Relaxed structures from a DFT study of an adatom of K on free-standing monolayer GaS

They can include metastable forms and reference structures, such as a clean host or a free molecule. Learned potentials proposed many of the starting structures, and made any amorphous part.

A slab (Ga72KS72, charge +1), relaxed in r2SCAN+rVV10:
145
Lattice="21.4627 0 0 -10.7314 18.5873 0 0 0 21" pbc="T T F"
S 17.886 2.081 6.939
S 5.352 17.546 6.938
S 8.958 17.546 6.938
S 0.007 2.069 6.962
S 3.581 2.067 6.976
S 7.155 2.066 6.977
S 10.729 2.066 6.976
S 14.302 2.069 6.961
S -1.786 5.17 6.969
S 1.792 5.165 6.977
S 5.367 5.163 6.978
S 8.942 5.163 6.978
S 12.518 5.165 6.976
S 16.095 5.17 6.968
S -3.577 8.263 6.974
S 0.002 8.262 6.976
S 3.578 8.26 6.978
S 7.155 8.259 6.978
S 10.731 8.26 6.977
S 14.308 8.262 6.976
S -5.365 11.359 6.975
S -1.788 11.359 6.975
S 1.788 11.357 6.976
S 5.366 11.355 6.976
S 8.944 11.355 6.976
S 12.521 11.357 6.975
S 7.155 14.449 6.962
S -7.151 14.455 6.973
S -3.576 14.456 6.975
S -0.002 14.455 6.973
S 3.573 14.45 6.967
S 10.737 14.45 6.967
S -8.935 17.553 6.967
S -5.363 17.555 6.975
S -1.79 17.555 6.975
S 1.782 17.553 6.967
Ga 17.886 -0.001 7.946
Ga 0.008 0.001 8.016
Ga 3.585 0.002 8.045
Ga 10.725 0.001 8.045
Ga 14.302 0.001 8.016
Ga -1.783 3.103 8.017
Ga 1.797 3.102 8.044
Ga 12.513 3.102 8.043
Ga 16.092 3.103 8.017
Ga -3.577 6.201 8.04
Ga 0.005 6.201 8.047
Ga 14.304 6.2 8.046
Ga -5.366 9.295 8.048
Ga -1.787 9.295 8.049
Ga -7.152 12.39 8.048
Ga -3.577 12.391 8.049
Ga -0.001 12.389 8.048
Ga 3.576 12.384 8.046
Ga 7.155 12.382 8.043
Ga 10.734 12.384 8.045
Ga -8.937 15.486 8.039
Ga -5.363 15.489 8.048
Ga -1.79 15.489 8.048
Ga 1.784 15.486 8.039
Ga 5.363 15.482 8.016
Ga 8.946 15.482 8.016
Ga 7.155 0.001 8.05
Ga 5.37 3.1 8.051
Ga 8.94 3.101 8.051
Ga 3.582 6.197 8.051
Ga 7.155 6.195 8.052
Ga 10.728 6.197 8.051
Ga 1.791 9.292 8.051
Ga 5.367 9.289 8.051
Ga 8.943 9.289 8.051
Ga 12.519 9.292 8.05
Ga 17.886 -0.001 10.369
Ga 0.032 0.015 10.454
Ga 3.588 0.003 10.483
Ga 7.155 0.002 10.488
Ga 10.722 0.003 10.484
Ga 14.277 0.015 10.454
Ga -1.76 3.117 10.455
Ga 1.808 3.108 10.483
Ga 5.372 3.102 10.489
Ga 8.938 3.102 10.489
Ga 12.502 3.109 10.483
Ga 16.069 3.117 10.455
Ga -3.577 6.201 10.478
Ga 0.008 6.202 10.485
Ga 3.584 6.198 10.49
Ga 7.155 6.196 10.491
Ga 10.726 6.198 10.489
Ga 14.301 6.202 10.484
Ga -5.366 9.295 10.486
Ga -1.787 9.295 10.486
Ga 1.791 9.292 10.489
Ga 5.367 9.287 10.489
Ga 8.943 9.287 10.489
Ga 12.519 9.292 10.488
Ga -7.153 12.39 10.486
Ga -3.577 12.391 10.487
Ga -0.001 12.39 10.486
Ga 3.576 12.381 10.484
Ga 7.155 12.37 10.483
Ga 10.734 12.381 10.484
Ga -8.937 15.486 10.476
Ga -5.363 15.489 10.486
Ga -1.79 15.489 10.486
Ga 1.784 15.486 10.477
Ga 5.363 15.455 10.454
Ga 8.946 15.454 10.454
S 17.886 2.047 11.504
S 5.381 17.563 11.503
S 8.928 17.563 11.503
S 0 2.064 11.551
S 3.579 2.065 11.564
S 7.155 2.065 11.567
S 10.73 2.065 11.564
S 14.309 2.064 11.551
S -1.789 5.157 11.555
S 1.79 5.164 11.565
S 5.367 5.163 11.568
S 8.943 5.163 11.568
S 12.519 5.164 11.564
S 16.098 5.157 11.554
S -3.577 8.257 11.561
S 0 8.26 11.565
S 3.578 8.261 11.567
S 7.155 8.26 11.568
S 10.732 8.261 11.567
S 14.309 8.26 11.564
S -5.365 11.358 11.563
S -1.788 11.359 11.563
S 1.79 11.36 11.564
S 5.366 11.358 11.564
S 8.944 11.358 11.564
S 12.52 11.359 11.564
S -7.157 14.459 11.56
S -3.577 14.457 11.563
S 0.004 14.459 11.561
S 3.582 14.46 11.554
S 7.154 14.458 11.551
S 10.727 14.46 11.553
S -8.948 17.557 11.553
S -5.366 17.554 11.564
S -1.787 17.554 11.564
S 1.794 17.557 11.554
K 7.155 18.582 14.062

A slab (Ga72KS72, charge +1), relaxed in r2SCAN+rVV10:
145
Lattice="21.4627 0 0 -10.7314 18.5873 0 0 0 21" pbc="T T F"
S 0.01 2.069 6.958
S 3.584 2.066 6.983
S 7.157 2.065 6.987
S 10.73 2.065 6.987
S 14.303 2.067 6.98
S 17.879 2.07 6.958
S -1.787 5.176 6.965
S 1.793 5.167 6.982
S 5.369 5.164 6.988
S 8.943 5.163 6.988
S 12.518 5.165 6.987
S 16.093 5.168 6.98
S -3.578 8.265 6.984
S 0.002 8.265 6.985
S 3.579 8.262 6.987
S 7.155 8.26 6.988
S 10.731 8.261 6.988
S 14.308 8.262 6.987
S -5.365 11.359 6.987
S -1.788 11.36 6.987
S 1.789 11.359 6.987
S 5.366 11.357 6.987
S 8.943 11.355 6.987
S 12.521 11.356 6.987
S 10.734 14.45 6.982
S -7.15 14.453 6.985
S -3.575 14.456 6.987
S -0.001 14.456 6.987
S 3.575 14.453 6.985
S 7.152 14.451 6.982
S -8.93 17.547 6.966
S 5.355 17.548 6.965
S 8.944 17.544 6.957
S -5.361 17.553 6.986
S -1.788 17.554 6.988
S 1.785 17.554 6.984
Ga 3.585 -0.002 8.048
Ga 14.302 -0.001 8.047
Ga -1.787 3.105 7.999
Ga 1.797 3.102 8.038
Ga 16.089 3.103 8.036
Ga -3.579 6.202 8.046
Ga 0.003 6.202 8.047
Ga -8.938 15.483 8.047
Ga 5.361 15.484 8.048
Ga 8.943 15.48 8.037
Ga -10.724 18.582 7.999
Ga 7.148 18.583 7.998
Ga 7.158 0.001 8.061
Ga 10.728 0.001 8.06
Ga 5.374 3.101 8.059
Ga 8.943 3.1 8.062
Ga 12.513 3.101 8.058
Ga 3.585 6.201 8.058
Ga 7.158 6.197 8.062
Ga 10.729 6.197 8.062
Ga 14.302 6.2 8.058
Ga -5.368 9.296 8.06
Ga -1.788 9.297 8.058
Ga 1.792 9.296 8.06
Ga 5.368 9.292 8.062
Ga 8.943 9.29 8.062
Ga 12.518 9.292 8.062
Ga -7.153 12.387 8.061
Ga -3.576 12.391 8.062
Ga 0 12.391 8.062
Ga 3.577 12.388 8.06
Ga 7.154 12.383 8.058
Ga 10.733 12.382 8.058
Ga -5.362 15.487 8.059
Ga -1.788 15.489 8.062
Ga 1.786 15.487 8.058
Ga -1.788 3.125 10.43
Ga -10.706 18.574 10.43
Ga 7.132 18.573 10.429
Ga 3.589 0.002 10.486
Ga 7.159 0.002 10.499
Ga 10.729 0.001 10.498
Ga 14.298 0.002 10.485
Ga 1.828 3.121 10.477
Ga 5.379 3.103 10.497
Ga 8.943 3.101 10.499
Ga 12.507 3.104 10.496
Ga 16.055 3.122 10.475
Ga 0.006 6.204 10.485
Ga 3.589 6.203 10.496
Ga 7.158 6.198 10.5
Ga 10.727 6.198 10.499
Ga 14.297 6.204 10.496
Ga 17.878 6.204 10.485
Ga -5.368 9.296 10.498
Ga -1.788 9.297 10.495
Ga 1.792 9.296 10.498
Ga 5.369 9.292 10.5
Ga 8.943 9.289 10.5
Ga 12.517 9.292 10.499
Ga -7.153 12.387 10.498
Ga -3.576 12.391 10.499
Ga 0.001 12.391 10.499
Ga 3.578 12.387 10.498
Ga 7.154 12.377 10.496
Ga 10.734 12.377 10.496
Ga 8.944 15.443 10.476
Ga -8.938 15.478 10.485
Ga -5.362 15.487 10.496
Ga -1.788 15.489 10.499
Ga 1.787 15.487 10.495
Ga 5.362 15.48 10.486
S -0.008 2.06 11.519
S 17.892 2.061 11.515
S 8.943 17.563 11.518
S 3.578 2.065 11.57
S 7.156 2.066 11.577
S 10.731 2.066 11.577
S 14.307 2.065 11.569
S -1.789 5.151 11.556
S 1.788 5.164 11.57
S 5.367 5.163 11.576
S 8.943 5.163 11.578
S 12.519 5.164 11.576
S 16.096 5.164 11.569
S -3.576 8.256 11.571
S 0 8.256 11.571
S 3.578 8.261 11.577
S 7.155 8.26 11.578
S 10.731 8.261 11.578
S 14.308 8.261 11.576
S -5.365 11.358 11.576
S -1.788 11.357 11.575
S 1.79 11.358 11.576
S 5.367 11.358 11.577
S 8.944 11.357 11.576
S 12.521 11.358 11.577
S -7.157 14.459 11.572
S -3.578 14.457 11.576
S 0.002 14.457 11.576
S 3.582 14.459 11.571
S 7.155 14.456 11.569
S 10.733 14.456 11.569
S -8.952 17.56 11.556
S -5.369 17.556 11.572
S -1.788 17.555 11.576
S 1.794 17.556 11.571
S 5.377 17.562 11.556
K 19.654 1.035 14.043

A slab (Ga72KS72, net moment 1 μB), relaxed in r2SCAN+rVV10:
145
Lattice="21.4627 0 0 -10.7314 18.5873 0 0 0 21" pbc="T T F"
S 5.297 17.517 6.94
S 17.881 2.085 7.038
S 8.961 17.539 7.039
S 0.003 2.065 7.125
S 3.57 2.063 7.128
S 7.146 2.064 7.107
S 10.724 2.067 7.088
S 14.304 2.078 7.074
S -1.788 5.154 7.113
S 1.784 5.157 7.128
S 5.359 5.159 7.113
S 8.938 5.163 7.1
S 12.517 5.168 7.092
S 16.097 5.171 7.106
S -3.574 8.259 7.108
S -0.002 8.252 7.115
S 3.573 8.254 7.108
S 7.152 8.257 7.101
S 10.733 8.262 7.097
S 14.312 8.264 7.096
S 1.784 11.348 7.098
S -5.364 11.359 7.105
S -1.79 11.354 7.104
S 5.364 11.352 7.089
S 8.946 11.354 7.092
S 12.526 11.359 7.096
S 3.565 14.438 7.06
S 7.162 14.448 7.074
S -7.154 14.459 7.109
S -3.581 14.456 7.103
S -0.01 14.45 7.085
S 10.74 14.452 7.106
S -8.95 17.558 7.116
S -5.374 17.557 7.115
S -1.8 17.555 7.096
S 1.765 17.553 7.06
Ga 7.113 18.56 8.028
Ga 16.108 3.089 8.145
Ga 1.787 15.488 8.134
Ga 5.356 15.503 8.097
Ga 8.941 15.501 8.145
Ga 3.582 18.574 8.096
Ga 10.726 -0.002 8.156
Ga 21.412 0.005 8.195
Ga 19.653 3.049 8.191
Ga 1.782 3.094 8.206
Ga 5.361 3.095 8.189
Ga 8.938 3.096 8.17
Ga 12.515 3.098 8.155
Ga -3.565 6.19 8.18
Ga -0.013 6.185 8.194
Ga 3.572 6.193 8.189
Ga 7.15 6.193 8.177
Ga 10.729 6.197 8.168
Ga 14.306 6.201 8.169
Ga -5.362 9.293 8.176
Ga -1.788 9.291 8.182
Ga 1.784 9.289 8.181
Ga 5.363 9.291 8.171
Ga 8.943 9.292 8.169
Ga 12.524 9.295 8.169
Ga -7.153 12.393 8.176
Ga -3.576 12.391 8.177
Ga -0.001 12.39 8.168
Ga 3.574 12.389 8.157
Ga 7.153 12.389 8.155
Ga 10.735 12.386 8.168
Ga -8.941 15.5 8.182
Ga -5.367 15.49 8.182
Ga -1.79 15.489 8.167
Ga -7.169 18.581 8.195
Ga -3.583 18.585 8.18
Ga 18.164 0.161 10.402
Ga 14.342 0.004 10.535
Ga 5.389 15.517 10.535
Ga 7.16 -0.002 10.617
Ga 10.745 0 10.592
Ga 21.445 0.021 10.616
Ga 1.796 3.101 10.645
Ga 5.368 3.096 10.626
Ga 8.941 3.096 10.608
Ga 12.509 3.103 10.591
Ga 16.08 3.115 10.589
Ga 19.682 3.067 10.612
Ga -3.564 6.196 10.618
Ga -0.007 6.197 10.632
Ga 3.577 6.197 10.626
Ga 7.154 6.195 10.614
Ga 10.73 6.197 10.605
Ga 14.304 6.207 10.604
Ga -5.362 9.294 10.613
Ga -1.786 9.296 10.62
Ga 1.79 9.298 10.617
Ga 5.364 9.292 10.609
Ga 8.943 9.291 10.606
Ga 12.523 9.295 10.606
Ga -7.15 12.393 10.613
Ga -3.572 12.393 10.614
Ga 0.005 12.396 10.605
Ga 3.585 12.402 10.593
Ga 7.154 12.378 10.591
Ga 10.741 12.381 10.604
Ga -8.934 15.5 10.62
Ga -5.362 15.49 10.62
Ga -1.782 15.491 10.604
Ga 1.8 15.494 10.572
Ga 8.953 15.465 10.588
Ga -7.155 18.581 10.633
S 5.461 17.61 11.534
S 14.305 2.054 11.647
S 3.605 14.486 11.64
S 7.146 14.459 11.646
S 1.827 17.562 11.639
S 0.001 2.066 11.721
S 3.586 2.063 11.71
S 7.162 2.064 11.694
S 10.736 2.063 11.676
S 17.851 2.108 11.721
S -1.789 5.17 11.708
S 1.79 5.171 11.709
S 5.37 5.165 11.698
S 8.946 5.162 11.684
S 12.519 5.161 11.678
S 16.088 5.171 11.677
S -3.577 8.263 11.693
S 0.004 8.27 11.698
S 3.58 8.267 11.694
S 7.155 8.264 11.685
S 10.733 8.261 11.681
S 14.307 8.264 11.687
S -5.363 11.359 11.688
S -1.782 11.365 11.688
S 1.8 11.373 11.68
S 5.367 11.363 11.676
S 8.943 11.359 11.679
S 12.523 11.355 11.687
S 10.736 14.444 11.678
S -7.15 14.454 11.694
S -3.567 14.459 11.688
S 0.019 14.467 11.669
S 8.965 17.503 11.718
S -8.932 17.55 11.712
S -5.354 17.552 11.699
S -1.77 17.556 11.679
K 7.064 18.523 14.06

A slab (Ga72KS72, net moment 1 μB), relaxed in r2SCAN+rVV10:
145
Lattice="21.4627 0 0 -10.7314 18.5873 0 0 0 21" pbc="T T F"
S -0.002 2.084 7.028
S 3.585 2.074 7.049
S 8.94 11.348 7.048
S 7.137 14.449 7.027
S 10.734 14.448 7.02
S -7.142 14.451 7.033
S -8.934 17.557 7.02
S 8.935 17.559 7.024
S 7.157 2.067 7.062
S 10.734 2.065 7.067
S 14.308 2.066 7.065
S 17.886 2.072 7.053
S -1.788 5.168 7.062
S 1.792 5.166 7.064
S 5.368 5.164 7.061
S 8.945 5.162 7.067
S 12.521 5.161 7.066
S 16.097 5.163 7.07
S -3.577 8.262 7.062
S 0.002 8.263 7.061
S 3.577 8.261 7.06
S 7.155 8.258 7.061
S 10.732 8.258 7.062
S 14.311 8.26 7.063
S -5.363 11.354 7.058
S -1.788 11.359 7.07
S 1.788 11.356 7.061
S 5.365 11.354 7.064
S 12.522 11.354 7.055
S -3.572 14.458 7.058
S -0.001 14.456 7.062
S 3.573 14.454 7.061
S -5.36 17.556 7.056
S -1.787 17.553 7.063
S 1.788 17.554 7.071
S 5.359 17.551 7.054
Ga 0.007 0.016 8.065
Ga 3.572 0.011 8.109
Ga 7.161 0.005 8.135
Ga 10.727 0.002 8.142
Ga 14.312 0.004 8.139
Ga 17.877 0.005 8.109
Ga -1.788 3.102 8.121
Ga 1.789 3.091 8.123
Ga 5.372 3.102 8.132
Ga 8.945 3.094 8.141
Ga 12.52 3.098 8.141
Ga 16.095 3.093 8.138
Ga -3.574 6.202 8.139
Ga -0.001 6.201 8.136
Ga 3.583 6.201 8.136
Ga 7.153 6.197 8.138
Ga 10.736 6.196 8.14
Ga 14.305 6.198 8.141
Ga -5.364 9.291 8.135
Ga -1.787 9.288 8.138
Ga 1.79 9.293 8.136
Ga 5.364 9.286 8.136
Ga 8.943 9.287 8.131
Ga 12.52 9.286 8.134
Ga -7.148 12.392 8.122
Ga -3.582 12.395 8.135
Ga 0.006 12.393 8.138
Ga 3.572 12.389 8.136
Ga 7.161 12.395 8.122
Ga 10.719 12.39 8.108
Ga -8.937 15.487 8.063
Ga -5.363 15.485 8.123
Ga -1.786 15.49 8.136
Ga 1.785 15.483 8.139
Ga 5.362 15.486 8.121
Ga 8.932 15.475 8.065
Ga 0.012 0.042 10.486
Ga 3.609 0.033 10.54
Ga 17.837 0.028 10.54
Ga 10.719 12.348 10.539
Ga -8.917 15.475 10.496
Ga 8.913 15.457 10.485
Ga 7.167 0.007 10.571
Ga 10.727 0.002 10.576
Ga 14.307 0.006 10.574
Ga -1.792 3.104 10.563
Ga 1.793 3.094 10.556
Ga 5.376 3.106 10.572
Ga 8.946 3.095 10.576
Ga 12.519 3.099 10.581
Ga 16.091 3.097 10.573
Ga -3.574 6.202 10.573
Ga -0.001 6.201 10.569
Ga 3.583 6.202 10.572
Ga 7.153 6.197 10.573
Ga 10.736 6.195 10.575
Ga 14.305 6.199 10.576
Ga -5.365 9.292 10.575
Ga -1.787 9.288 10.573
Ga 1.79 9.293 10.576
Ga 5.364 9.286 10.571
Ga 8.941 9.281 10.572
Ga 12.52 9.28 10.569
Ga -7.147 12.387 10.556
Ga -3.583 12.395 10.569
Ga 0.006 12.393 10.573
Ga 3.572 12.389 10.569
Ga 7.161 12.389 10.555
Ga -5.358 15.486 10.557
Ga -1.786 15.49 10.576
Ga 1.785 15.483 10.573
Ga 5.358 15.488 10.562
S 0 2.054 11.634
S 3.58 2.068 11.646
S 17.891 2.065 11.647
S -1.786 5.159 11.646
S 1.791 5.158 11.641
S 16.099 5.163 11.649
S -5.371 11.362 11.647
S -1.791 11.36 11.643
S 5.372 11.36 11.64
S 8.943 11.355 11.645
S 12.519 11.361 11.639
S -7.167 14.464 11.63
S -3.581 14.46 11.647
S 3.582 14.456 11.646
S 7.164 14.462 11.633
S 10.734 14.463 11.58
S 5.369 17.55 11.646
S -8.947 17.55 11.58
S -5.367 17.555 11.64
S 1.79 17.553 11.65
S 8.95 17.55 11.572
S 7.154 2.066 11.652
S 10.733 2.065 11.656
S 14.31 2.064 11.656
S 5.367 5.163 11.652
S 8.944 5.163 11.651
S 12.521 5.163 11.655
S -3.578 8.263 11.653
S 0.002 8.26 11.652
S 3.578 8.261 11.653
S 7.155 8.26 11.652
S 10.731 8.262 11.651
S 14.31 8.264 11.653
S 1.791 11.358 11.652
S -0.001 14.456 11.654
S -1.79 17.553 11.654
K 10.708 16.538 13.98

A slab (Ga72KS72, net moment 1 μB), relaxed in r2SCAN+rVV10:
145
Lattice="21.4627 0 0 -10.7314 18.5873 0 0 0 21" pbc="T T F"
S -8.878 17.518 6.947
S 0.004 2.088 7.038
S 8.925 17.541 7.037
S 3.579 2.078 7.074
S 7.159 2.069 7.091
S 10.736 2.067 7.107
S 14.311 2.067 7.122
S 17.882 2.068 7.114
S -1.79 5.16 7.106
S 1.786 5.176 7.103
S 5.367 5.17 7.093
S 8.945 5.165 7.103
S 12.523 5.162 7.112
S 16.098 5.161 7.122
S -3.578 8.256 7.112
S -0.004 8.263 7.107
S 3.573 8.268 7.097
S 7.151 8.264 7.1
S 10.731 8.26 7.103
S 14.31 8.258 7.107
S -5.363 11.352 7.099
S -1.789 11.358 7.103
S 1.785 11.362 7.106
S 5.358 11.361 7.097
S 8.938 11.356 7.093
S 12.52 11.354 7.091
S -7.144 14.441 7.067
S 10.722 14.45 7.075
S -3.57 14.454 7.088
S 0.001 14.459 7.103
S 3.574 14.461 7.107
S 7.143 14.454 7.104
S -5.346 17.554 7.066
S -1.78 17.558 7.099
S 1.793 17.559 7.112
S 5.369 17.559 7.106
Ga -10.695 18.567 8.033
Ga 1.778 3.094 8.142
Ga -8.937 15.505 8.101
Ga -5.366 15.49 8.142
Ga 8.941 15.502 8.143
Ga -7.164 18.576 8.101
Ga 7.156 0.001 8.16
Ga 10.735 0.001 8.18
Ga 17.933 0.01 8.184
Ga 5.366 3.101 8.156
Ga 8.944 3.098 8.173
Ga 12.522 3.097 8.187
Ga 16.102 3.096 8.195
Ga 19.69 3.054 8.184
Ga -3.566 6.188 8.188
Ga -0.014 6.194 8.177
Ga 3.577 6.203 8.168
Ga 7.154 6.199 8.171
Ga 10.733 6.196 8.179
Ga 14.311 6.196 8.187
Ga -5.364 9.291 8.18
Ga -1.791 9.294 8.18
Ga 1.783 9.296 8.177
Ga 5.36 9.298 8.172
Ga 8.941 9.294 8.171
Ga 12.521 9.294 8.174
Ga -7.153 12.391 8.16
Ga -3.578 12.393 8.17
Ga -0.004 12.395 8.177
Ga 3.574 12.397 8.177
Ga 7.149 12.389 8.168
Ga 10.73 12.391 8.156
Ga -1.789 15.491 8.17
Ga 1.788 15.493 8.18
Ga 5.361 15.504 8.178
Ga 3.59 18.583 8.188
Ga 21.18 0.164 10.406
Ga 3.537 0.008 10.539
Ga 12.494 15.521 10.54
Ga 7.137 0.004 10.596
Ga 10.723 0.001 10.617
Ga 17.904 0.027 10.603
Ga 1.803 3.12 10.585
Ga 5.374 3.106 10.593
Ga 8.942 3.099 10.611
Ga 12.515 3.099 10.623
Ga 16.087 3.105 10.634
Ga 19.661 3.07 10.603
Ga -3.572 6.2 10.626
Ga -0.017 6.199 10.615
Ga 3.579 6.212 10.603
Ga 7.153 6.2 10.608
Ga 10.73 6.198 10.616
Ga 14.306 6.201 10.623
Ga -5.37 9.302 10.617
Ga -1.795 9.3 10.618
Ga 1.782 9.298 10.613
Ga 5.359 9.298 10.609
Ga 8.94 9.294 10.608
Ga 12.519 9.295 10.611
Ga -3.586 12.4 10.607
Ga -0.009 12.398 10.614
Ga 3.571 12.397 10.613
Ga 7.142 12.383 10.604
Ga 10.729 12.382 10.593
Ga 14.297 12.405 10.597
Ga -5.38 15.499 10.579
Ga -1.8 15.494 10.607
Ga 1.781 15.493 10.619
Ga 5.355 15.504 10.616
Ga 8.932 15.467 10.586
Ga 3.577 18.582 10.626
S -9.041 17.612 11.542
S 3.577 2.06 11.648
S -7.186 14.488 11.645
S 10.737 14.461 11.649
S -5.408 17.568 11.644
S 0.029 2.114 11.713
S 7.147 2.067 11.679
S 10.723 2.067 11.694
S 14.3 2.065 11.702
S 17.879 2.07 11.714
S -1.793 5.172 11.705
S 1.794 5.175 11.675
S 5.362 5.165 11.679
S 8.938 5.165 11.687
S 12.515 5.167 11.697
S 16.094 5.173 11.702
S -3.584 8.272 11.696
S -0.004 8.267 11.691
S 3.575 8.268 11.688
S 7.15 8.264 11.684
S 10.729 8.266 11.687
S 14.304 8.269 11.694
S -5.38 11.376 11.681
S -1.799 11.369 11.689
S 1.782 11.364 11.688
S 5.36 11.359 11.689
S 8.941 11.362 11.68
S 12.516 11.366 11.68
S 7.148 14.447 11.675
S -3.599 14.47 11.674
S -0.013 14.463 11.689
S 3.571 14.459 11.691
S 8.915 17.507 11.713
S -1.81 17.56 11.681
S 1.776 17.556 11.696
S 5.356 17.555 11.705
K -10.643 18.538 14.053

A slab (Ga72KS72, net moment 1 μB), relaxed in r2SCAN+rVV10:
145
Lattice="21.4627 0 0 -10.7314 18.5873 0 0 0 21" pbc="T T F"
S 0.011 2.069 7.024
S 10.726 2.069 7.049
S 14.302 2.071 7.024
S 17.88 2.086 7
S -1.789 5.169 7.043
S 16.093 5.172 7.038
S -3.577 8.264 7.048
S 5.366 11.355 7.049
S 12.522 11.355 7.049
S 7.158 14.449 7.025
S 10.739 14.449 7.041
S -7.149 14.454 7.046
S -0.003 14.456 7.049
S 3.57 14.454 7.037
S 5.349 17.548 7.003
S 8.962 17.54 6.997
S -8.935 17.552 7.044
S -5.363 17.552 7.049
S 1.78 17.551 7.035
S 3.58 2.066 7.053
S 7.155 2.066 7.053
S 1.79 5.164 7.051
S 5.365 5.164 7.057
S 8.941 5.163 7.054
S 12.515 5.165 7.053
S -0.002 8.262 7.053
S 3.577 8.261 7.054
S 7.153 8.261 7.055
S 10.731 8.261 7.052
S 14.304 8.263 7.051
S -5.366 11.358 7.059
S -1.789 11.358 7.052
S 1.788 11.358 7.057
S 8.943 11.356 7.055
S -3.577 14.457 7.054
S -1.791 17.557 7.056
Ga 17.898 0 8.007
Ga -0.004 0.007 8.087
Ga 3.588 -0.001 8.123
Ga 7.15 0.002 8.128
Ga 10.736 0.004 8.123
Ga 14.296 0.006 8.085
Ga -1.781 3.087 8.088
Ga 1.792 3.1 8.117
Ga 5.37 3.095 8.13
Ga 8.939 3.1 8.127
Ga 12.519 3.093 8.12
Ga 16.089 3.104 8.084
Ga -3.581 6.202 8.116
Ga 0.004 6.197 8.123
Ga 3.576 6.199 8.129
Ga 7.158 6.196 8.131
Ga 10.726 6.199 8.128
Ga 14.308 6.199 8.123
Ga -1.79 9.295 8.125
Ga 1.789 9.29 8.129
Ga 5.366 9.291 8.127
Ga 8.945 9.287 8.129
Ga 12.517 9.294 8.126
Ga 16.097 9.288 8.127
Ga -3.573 12.392 8.129
Ga -0.004 12.393 8.127
Ga 3.584 12.393 8.123
Ga 7.149 12.392 8.119
Ga 10.74 12.386 8.123
Ga 14.304 12.393 8.126
Ga -8.934 15.482 8.116
Ga -5.366 15.49 8.125
Ga -1.788 15.488 8.127
Ga 1.784 15.489 8.113
Ga 5.37 15.479 8.086
Ga 8.944 15.483 8.084
Ga 17.906 0.002 10.417
Ga 0.024 0.02 10.52
Ga 14.269 0.022 10.518
Ga -1.753 3.103 10.517
Ga 16.064 3.119 10.524
Ga 5.372 15.447 10.516
Ga -8.932 15.481 10.548
Ga 8.946 15.453 10.524
Ga 3.592 0 10.557
Ga 7.151 0.002 10.564
Ga 10.734 0.006 10.556
Ga 1.803 3.106 10.559
Ga 5.372 3.095 10.564
Ga 8.938 3.101 10.566
Ga 12.51 3.099 10.554
Ga -3.581 6.202 10.55
Ga 0.008 6.199 10.558
Ga 3.578 6.199 10.565
Ga 7.158 6.196 10.566
Ga 10.725 6.2 10.564
Ga 14.306 6.2 10.556
Ga -1.79 9.294 10.565
Ga 1.79 9.289 10.564
Ga 5.366 9.29 10.567
Ga 8.946 9.286 10.563
Ga 12.518 9.293 10.566
Ga 16.097 9.287 10.561
Ga -3.572 12.392 10.563
Ga -0.003 12.393 10.562
Ga 3.585 12.39 10.557
Ga 7.151 12.38 10.555
Ga 10.741 12.383 10.556
Ga 14.305 12.393 10.562
Ga -5.365 15.489 10.564
Ga -1.787 15.488 10.561
Ga 1.786 15.49 10.552
S 17.883 2.049 11.563
S 0 2.062 11.627
S 3.577 2.064 11.638
S 7.155 2.065 11.644
S 10.731 2.067 11.64
S 14.314 2.064 11.627
S -1.792 5.152 11.624
S 1.788 5.161 11.64
S 5.365 5.163 11.641
S 8.943 5.163 11.644
S 12.519 5.163 11.637
S 16.097 5.155 11.628
S -3.577 8.255 11.639
S -0.003 8.259 11.64
S 3.577 8.262 11.644
S 7.154 8.262 11.643
S 10.732 8.261 11.644
S 14.307 8.259 11.641
S -5.366 11.357 11.635
S -1.787 11.358 11.642
S 1.791 11.362 11.635
S 5.367 11.359 11.641
S 8.944 11.359 11.635
S 12.52 11.358 11.643
S -7.156 14.458 11.64
S -3.576 14.458 11.639
S 0.006 14.461 11.637
S 3.584 14.467 11.628
S 7.158 14.462 11.626
S 10.728 14.46 11.626
S -8.948 17.556 11.623
S -5.366 17.553 11.643
S -1.786 17.557 11.636
S 1.797 17.557 11.63
S 5.382 17.566 11.558
S 8.932 17.559 11.567
K 7.131 18.584 14.003
